Relaxed structures: AlAs/Al0.625Ga0.375As0.625Sb0.375 on GaAs0.875Sb0.125(001)

Each layer is strained to the substrate's lattice, and an alloy is one quasirandom cell.

Bulk Al0.625Ga0.375As0.625Sb0.375, strained in its (001) plane (10 Al, 10 As, 6 Ga and 6 Sb atoms), relaxed in r2SCAN+rVV10:
32
Lattice="8.0723 0 0 0 8.0723 0 0 0 11.9219" pbc="T T T"
Al 0.096 0.123 0.722
Ga 8.057 3.953 0.827
Ga 4.056 4.032 0.936
Al 3.906 8.071 0.85
As 1.959 0.04 2.312
Sb 6.079 0.021 2.281
As 1.985 4.009 2.288
As 6.092 3.993 2.297
Ga 6.161 5.945 3.725
Ga 1.917 6.047 3.678
Al 2.006 2.034 3.776
Ga 6.058 2.105 3.825
As 8.07 2.047 5.217
As 4.034 2.062 5.207
As 0.003 6.018 5.214
Sb 4.039 6.031 5.21
Al 7.989 8.07 6.572
Al 4.149 0.124 6.678
Al 8.067 4.028 6.666
Al 4.036 3.93 6.775
As 6.105 0.038 8.146
As 1.98 3.971 8.107
As 6.087 4.008 8.145
Sb 1.998 0.027 8.152
Ga 6.059 6.055 9.535
Al 6.165 2.028 9.626
Al 2.021 5.903 9.556
Al 1.906 2.134 9.699
Sb 4.044 2.05 11.186
As 8.063 2.067 11.184
Sb 0.005 6.03 11.175
Sb 4.036 6.017 11.181

A superlattice of the two layers (37 Al, 40 As, 11 Ga and 8 Sb atoms), relaxed in r2SCAN:
96
Lattice="8.0723 0 0 0 8.0723 0 0 0 34.7629" pbc="T T T"
Al 0.005 0.007 0.634
Al 4.033 0.091 0.704
Al 0.022 4.032 0.662
Al 4.014 3.954 0.735
As 2 0.016 2.09
As 6.073 0.017 2.079
As 1.998 4.023 2.128
As 6.073 4.026 2.085
Al 1.998 2.012 3.531
Al 6.074 2.02 3.514
Al 2.017 6.063 3.502
Al 6.055 6.058 3.486
As 4.04 2.017 4.911
As 8.068 2.017 4.948
As 4.039 6.058 4.907
As 8.068 6.058 4.911
Al 4.038 0 6.326
Al 4.037 4.039 6.323
Al 8.071 4.045 6.336
Al 8.07 8.066 6.339
As 2.021 4.039 7.743
As 6.051 4.039 7.742
As 2.021 8.071 7.743
As 6.051 8.07 7.741
Al 2.018 2.018 9.155
Al 6.053 2.016 9.15
Al 2.019 6.056 9.158
Al 6.052 6.057 9.153
As 4.039 2.015 10.566
As 8.068 2.015 10.565
As 4.04 6.058 10.563
As 8.068 6.058 10.567
Al 8.07 0 11.987
Al 4.046 4.04 11.967
Al 8.06 4.036 11.973
Al 4.038 8.07 11.983
As 2.02 4.04 13.35
As 6.049 4.04 13.402
As 2.021 8.067 13.396
As 6.05 8.068 13.408
Al 2.035 2.043 14.768
Al 6.037 2.021 14.813
Al 2.016 6.027 14.79
Al 6.053 6.051 14.833
As 0.024 2.035 16.169
As 4.012 2.033 16.224
As 0.02 6.036 16.219
As 4.011 6.035 16.222
Al 0.097 0.024 17.565
Ga 0.014 4.009 17.64
Al 3.921 8.067 17.604
Ga 4.023 4.038 17.682
As 1.992 0.022 19.108
Sb 6.063 0.007 19.09
As 1.999 4.02 19.104
As 6.073 4.01 19.059
Ga 6.138 5.937 20.537
Ga 1.942 6.051 20.5
Al 2.011 2.025 20.569
Ga 6.056 2.113 20.604
As 8.068 2.049 22.008
As 4.037 2.065 22.008
As 0 6.016 22.011
Sb 4.041 6.028 22.051
Al 7.987 0 23.375
Al 4.15 0.133 23.496
Al 8.067 4.027 23.473
Al 4.035 3.921 23.596
As 1.976 3.969 24.927
Sb 1.994 0.029 24.969
As 6.107 0.04 24.961
As 6.09 4.005 24.961
Al 6.167 2.028 26.446
Al 2.02 5.902 26.381
Ga 6.059 6.055 26.354
Al 1.904 2.136 26.525
Sb 4.047 2.053 28.015
As 8.058 2.073 28.007
Sb 0.001 6.029 28.003
Sb 4.039 6.014 28.009
Al 0.094 0.13 29.466
Ga 8.044 3.952 29.589
Al 3.908 8.071 29.6
Ga 4.067 4.032 29.7
Sb 6.084 0.028 31.035
As 1.981 4.005 31.033
As 1.955 0.046 31.052
As 6.094 3.988 31.097
Ga 1.906 6.048 32.411
Al 2.006 2.035 32.53
Ga 6.181 5.969 32.505
Ga 6.055 2.079 32.628
Sb 4.019 6.045 33.934
As 0.024 2.035 34
As 4.004 2.039 33.992
As 0.032 6.04 33.994
